Relaxed structures: P42/mnm MgF2(110) on Fm-3m HgF2(100)

4 cells of MgF2(110) on 5 of HgF2(100), with [1-1-2] along [01-3]; the film is strained by +2.3% and −4.5% in the plane and −0.3% along its normal. The learned potential PET-MAD placed the film on the substrate, for up to three pairs of terminations. DFT then relaxed up to 6 Å on each side of the interface, with the rest of the substrate held and the rest of the film rigid, and the same atoms of each slab alone.

The interface (176 F, 40 Hg and 48 Mg atoms), relaxed in r2SCAN+rVV10:
264
Lattice="3.9174 7.8347 0 -7.8347 3.9174 0 0 0 56" pbc="T T F"
F -5.895 4.426 7.319
F -1.977 4.426 7.319
F 1.94 4.427 7.319
F -1.977 8.344 7.319
F 1.94 8.344 7.319
Hg -1.966 2.237 8.446
Hg -5.883 6.154 8.446
Hg -1.966 6.154 8.446
Hg 1.951 6.154 8.446
Hg -1.966 10.071 8.446
F -0.007 1.932 9.87
F -5.882 3.822 9.918
F -1.964 3.822 9.918
F -3.925 5.849 9.87
F -0.007 5.849 9.87
F -5.882 7.74 9.918
F -1.964 7.74 9.918
F 1.953 7.74 9.918
F -3.925 9.766 9.87
F -0.007 9.766 9.87
Hg -3.919 3.913 11.271
Hg -0.002 3.914 11.271
Hg -3.919 7.831 11.271
Hg -0.002 7.831 11.271
Hg 3.916 7.831 11.271
F -3.917 1.959 12.653
F 0 1.959 12.653
F -5.876 3.917 12.653
F -1.959 3.917 12.653
F 1.959 3.917 12.653
F -3.917 5.876 12.653
F 0 5.876 12.653
F -1.959 7.835 12.653
F 1.959 7.835 12.653
F -3.917 9.793 12.653
Hg -1.959 1.959 14.038
Hg -5.876 5.876 14.038
Hg -1.959 5.876 14.038
Hg 1.959 5.876 14.038
Hg -1.959 9.793 14.038
F -3.917 1.959 15.423
F 0 1.959 15.423
F -5.876 3.917 15.423
F -1.959 3.917 15.423
F 1.959 3.917 15.423
F -3.917 5.876 15.423
F 0 5.876 15.423
F -1.959 7.835 15.423
F 1.959 7.835 15.423
F -3.917 9.793 15.423
Hg 0 0 16.808
Hg -3.917 3.917 16.808
Hg 0 3.917 16.808
Hg -3.917 7.835 16.808
Hg 0 7.835 16.808
F -3.917 1.959 18.193
F 0 1.959 18.193
F -5.876 3.917 18.193
F -1.959 3.917 18.193
F 1.959 3.917 18.193
F -3.917 5.876 18.193
F 0 5.876 18.193
F -1.959 7.835 18.193
F 1.959 7.835 18.193
F -3.917 9.793 18.193
Hg -1.959 1.959 19.578
Hg -5.876 5.876 19.578
Hg -1.959 5.876 19.578
Hg 1.959 5.876 19.578
Hg -1.959 9.793 19.578
F -3.917 1.959 20.963
F 0 1.959 20.963
F -5.876 3.917 20.963
F -1.959 3.917 20.963
F 1.959 3.917 20.963
F -3.917 5.876 20.963
F 0 5.876 20.963
F -1.959 7.835 20.963
F 1.959 7.835 20.963
F -3.917 9.793 20.963
Hg 0 0 22.348
Hg -3.917 3.917 22.348
Hg 0 3.917 22.348
Hg -3.917 7.835 22.348
Hg 0 7.835 22.348
F -3.92 9.787 23.583
F -3.897 1.985 23.689
F -5.889 3.985 23.657
F -0.014 5.852 23.708
F -5.894 7.765 23.715
F -1.936 7.832 23.706
F 1.939 7.859 23.737
F -0.042 1.968 23.821
F -3.881 5.866 23.768
F -1.951 3.933 23.884
Hg 1.867 5.897 25.032
Hg -1.931 9.812 25.022
Hg -1.881 1.923 25.188
Hg -5.837 5.907 25.157
Hg -2.025 5.87 25.162
F -4.014 9.834 26.1
F -5.673 3.938 26.31
F -3.804 1.967 26.399
F -1.943 7.846 26.409
F 1.915 3.964 26.45
F -0.101 5.825 26.46
F 2.017 7.83 26.624
F 0.088 1.9 26.703
F -3.888 5.952 26.686
F -1.9 3.868 26.88
Hg -7.565 3.848 27.741
Hg -0.061 7.799 27.733
Hg -4.013 8.048 27.712
Hg -3.83 3.77 27.973
Hg -0.033 3.989 28.075
F -2.612 9.79 28.203
F -5.478 4.435 29.145
F 0.6 6.118 29.07
F -6.076 7.318 29.123
F -0.068 9.462 29.145
F -1.326 2.426 29.697
F -2.434 5.19 29.696
F 3.4 7.26 29.805
F -3.521 8.091 29.878
F -1.081 7.371 30.863
Mg -0.931 0.927 31.038
Mg -1.882 3.81 31.036
F -0.074 4.394 30.988
Mg 0.567 6.266 31.046
F -2.063 10.275 31.036
F -3.698 3.274 31.127
Mg 1.609 3.334 31.09
Mg -5.377 4.305 31.108
F -6.977 5.436 31.067
Mg -2.849 6.684 31.054
F 1.209 8.122 31.101
Mg -0.414 9.232 31.068
Mg -3.846 9.689 31.069
F 2.2 5.204 31.194
F -4.638 6.104 31.212
F -1.426 2.361 32.331
F -2.281 5.291 32.332
F 3.529 7.28 32.336
F -3.295 8.21 32.349
F 0.481 6.26 33.023
F -0.461 9.184 33.033
F 1.498 3.322 33.052
F -5.387 4.276 33.063
F 0.206 1.265 34.334
Mg -1.429 2.342 34.313
Mg -4.857 2.825 34.327
F -3.068 3.432 34.295
F -0.764 4.186 34.339
Mg 1.02 4.796 34.315
Mg -2.393 5.279 34.315
Mg -5.836 5.77 34.326
F -4.039 6.354 34.289
Mg 3.481 7.245 34.308
Mg 0.041 7.727 34.321
Mg -3.384 8.213 34.313
F 1.831 8.321 34.298
F -5.024 9.31 34.287
F -2.727 10.062 34.34
F -1.746 7.13 34.35
F 1.513 3.321 35.6
F -5.343 4.301 35.6
F 0.533 6.259 35.6
F -0.446 9.197 35.6
F -1.422 2.344 36.289
F -2.401 5.282 36.289
F 3.475 7.24 36.289
F -3.381 8.22 36.289
Mg -0.934 0.874 37.56
F -3.701 3.213 37.558
Mg 1.514 3.322 37.56
Mg -1.913 3.812 37.56
Mg -5.341 4.302 37.56
F -0.125 4.411 37.563
F 2.175 5.171 37.558
F -6.981 5.39 37.563
F -4.681 6.151 37.558
Mg 0.535 6.26 37.56
Mg -2.893 6.75 37.56
F -1.105 7.349 37.563
F 1.195 8.109 37.558
Mg -0.444 9.198 37.56
Mg -3.872 9.688 37.56
F -2.084 10.287 37.563
F -1.425 2.342 38.832
F -2.405 5.28 38.832
F 3.471 7.239 38.832
F -3.384 8.218 38.832
F 1.516 3.323 39.521
F -5.34 4.302 39.521
F 0.537 6.261 39.521
F -0.443 9.199 39.521
F 0.216 1.254 40.79
Mg -1.424 2.343 40.793
Mg -4.851 2.833 40.793
F -3.063 3.432 40.796
F -0.763 4.192 40.79
Mg 1.025 4.791 40.793
Mg -2.403 5.281 40.793
Mg -5.831 5.771 40.793
F -4.043 6.37 40.796
F -1.743 7.13 40.79
Mg 3.473 7.24 40.793
Mg 0.045 7.729 40.793
Mg -3.383 8.219 40.793
F 1.833 8.328 40.796
F -5.022 9.308 40.796
F -2.722 10.068 40.79
F 1.513 3.321 42.064
F -5.343 4.301 42.064
F 0.533 6.259 42.064
F -0.446 9.197 42.064
F -1.422 2.344 42.754
F -2.401 5.282 42.754
F 3.475 7.24 42.754
F -3.381 8.22 42.754
Mg -0.935 0.874 43.985
F -3.699 3.216 44.041
Mg -1.914 3.812 43.985
F -0.129 4.406 44.04
F 2.177 5.175 44.041
F -6.984 5.386 44.04
F -4.678 6.154 44.041
Mg -2.893 6.75 43.985
F -1.109 7.344 44.04
F 1.198 8.113 44.041
Mg -3.873 9.688 43.985
F -2.088 10.282 44.04
Mg 1.513 3.322 44.083
Mg -5.343 4.301 44.083
Mg 0.534 6.26 44.083
Mg -0.446 9.198 44.083
F -1.421 2.344 45.276
F -2.401 5.282 45.276
F 3.475 7.24 45.276
F -3.38 8.22 45.276
F 1.511 3.322 46.054
F -5.344 4.302 46.054
F 0.532 6.26 46.054
F -0.447 9.198 46.054
Mg -1.426 2.344 47.174
Mg -2.405 5.282 47.174
Mg 3.471 7.24 47.174
Mg -3.384 8.22 47.174
F 0.177 1.246 47.408
F -3.026 3.441 47.39
F -0.803 4.184 47.408
F -4.005 6.38 47.39
F -1.782 7.122 47.408
F 1.871 8.338 47.39
F -4.985 9.318 47.39
F -2.761 10.06 47.408
Mg -4.853 2.836 47.475
Mg 1.023 4.795 47.475
Mg -5.832 5.774 47.475
Mg 0.044 7.733 47.475
F 1.518 3.326 48.605
F -5.338 4.306 48.605
F 0.538 6.264 48.605
F -0.441 9.202 48.605

The strained slab of P42/mnm MgF2(110) alone (96 F and 48 Mg atoms), relaxed in r2SCAN+rVV10:
144
Lattice="3.9174 7.8347 0 -7.8347 3.9174 0 0 0 32" pbc="T T F"
F -1.239 2.412 6.58
F -2.211 5.352 6.581
F -3.196 8.289 6.581
F -4.172 11.228 6.581
F -3.774 3.2 7.55
F 2.103 5.159 7.55
F -4.752 6.136 7.55
F 1.124 8.094 7.55
Mg -0.943 0.878 7.682
Mg -1.922 3.816 7.682
Mg -2.901 6.755 7.683
Mg -3.881 9.693 7.682
Mg 1.508 3.327 7.981
Mg -5.352 4.305 7.98
F -0.109 4.418 8.016
F -6.966 5.401 8.015
Mg 0.524 6.263 7.98
F -1.09 7.359 8.018
Mg -0.452 9.203 7.981
F -2.069 10.295 8.016
F -1.59 2.294 9.101
F -2.568 5.233 9.101
F 3.308 7.192 9.101
F -3.549 8.17 9.101
F 1.603 3.358 9.886
F -5.254 4.337 9.886
F 0.623 6.295 9.886
F -0.356 9.234 9.886
F 0.218 1.264 11.049
F -0.761 4.202 11.049
F -1.74 7.141 11.049
F -2.72 10.078 11.049
Mg -1.441 2.343 11.073
Mg -2.42 5.282 11.073
Mg 3.456 7.24 11.073
Mg -3.4 8.22 11.073
Mg -4.848 2.84 11.17
F -3.062 3.436 11.189
Mg 1.029 4.799 11.17
Mg -5.827 5.778 11.17
F -4.042 6.373 11.189
Mg 0.049 7.737 11.17
F 1.834 8.332 11.189
F -5.021 9.312 11.189
F 1.496 3.322 12.407
F -5.359 4.301 12.407
F 0.517 6.26 12.407
F -0.462 9.198 12.407
F -1.438 2.345 13.096
F -2.418 5.283 13.096
F 3.458 7.241 13.096
F -3.397 8.221 13.096
Mg -0.95 0.875 14.368
F -3.718 3.214 14.365
Mg 1.498 3.323 14.368
Mg -1.929 3.813 14.368
Mg -5.357 4.303 14.368
F -0.141 4.412 14.371
F 2.158 5.172 14.365
F -6.997 5.391 14.371
F -4.697 6.152 14.365
Mg 0.519 6.261 14.368
Mg -2.909 6.751 14.368
F -1.121 7.35 14.371
F 1.179 8.11 14.365
Mg -0.461 9.199 14.368
Mg -3.888 9.689 14.368
F -2.1 10.288 14.371
F -1.442 2.343 15.64
F -2.421 5.281 15.64
F 3.455 7.24 15.64
F -3.4 8.219 15.64
F 1.5 3.324 16.329
F -5.356 4.303 16.329
F 0.52 6.262 16.329
F -0.459 9.2 16.329
F 0.2 1.255 17.598
Mg -1.44 2.344 17.6
Mg -4.867 2.834 17.6
F -3.079 3.433 17.603
F -0.78 4.193 17.598
Mg 1.009 4.792 17.6
Mg -2.419 5.282 17.6
Mg -5.847 5.772 17.6
F -4.059 6.37 17.603
F -1.759 7.131 17.598
Mg 3.457 7.241 17.6
Mg 0.029 7.73 17.6
Mg -3.399 8.22 17.6
F 1.817 8.329 17.603
F -5.038 9.309 17.603
F -2.738 10.069 17.598
F 1.496 3.322 18.872
F -5.359 4.301 18.872
F 0.517 6.26 18.872
F -0.462 9.198 18.872
F -1.438 2.345 19.561
F -2.418 5.283 19.561
F 3.458 7.241 19.561
F -3.397 8.221 19.561
Mg -0.951 0.875 20.793
F -3.715 3.217 20.848
Mg -1.93 3.813 20.793
F -0.145 4.407 20.848
F 2.161 5.176 20.848
F -7.001 5.386 20.848
F -4.694 6.155 20.848
Mg -2.909 6.751 20.793
F -1.125 7.345 20.848
F 1.182 8.114 20.848
Mg -3.889 9.689 20.793
F -2.104 10.283 20.848
Mg 1.497 3.323 20.891
Mg -5.359 4.302 20.891
Mg 0.517 6.261 20.891
Mg -0.462 9.199 20.891
F -1.438 2.344 22.084
F -2.417 5.282 22.084
F 3.459 7.241 22.084
F -3.396 8.22 22.084
F 1.495 3.323 22.861
F -5.36 4.303 22.861
F 0.516 6.261 22.861
F -0.464 9.199 22.861
Mg -1.442 2.344 23.981
Mg -2.421 5.282 23.981
Mg 3.455 7.241 23.981
Mg -3.401 8.22 23.981
F 0.161 1.246 24.215
F -3.042 3.442 24.197
F -0.819 4.184 24.215
F -4.021 6.38 24.197
F -1.798 7.122 24.215
F 1.855 8.339 24.197
F -5.001 9.318 24.197
F -2.778 10.061 24.215
Mg -4.869 2.837 24.283
Mg 1.007 4.795 24.283
Mg -5.848 5.775 24.283
Mg 0.028 7.733 24.283
F 1.501 3.327 25.413
F -5.354 4.306 25.413
F 0.522 6.265 25.413
F -0.457 9.203 25.413
